Relaxed structures from a DFT study of gaseous SnO(OH); name: hydroxooxotin

They can include metastable forms and fragments. An ion may have rearranged or come apart. Learned potentials proposed many of the starting structures.

The neutral form of SnO(OH) (1 H, 2 O and 1 Sn atoms, doublet), relaxed in ωB97X-D3(BJ):
4
pbc="F F F"
Sn 0.135 1.262 0.139
O -1.656 0.472 -0.285
O 1.04 -0.486 0.163
H 0.48 -1.248 -0.017

The cation of SnO(OH) (1 H, 2 O and 1 Sn atoms, charge +1, singlet), relaxed in ωB97X-D3(BJ):
4
pbc="F F F"
Sn 0.203 1.665 0.116
O -0.949 0.082 -0.23
O 0.229 -0.549 0.39
H 0.517 -1.197 -0.276

The anion of SnO(OH) (1 H, 2 O and 1 Sn atoms, charge -1, singlet), relaxed in ωB97X-D3(BJ):
4
pbc="F F F"
Sn 0.147 1.203 0.17
O -1.621 0.654 -0.1
O 1.101 -0.622 0.045
H 0.372 -1.235 -0.115
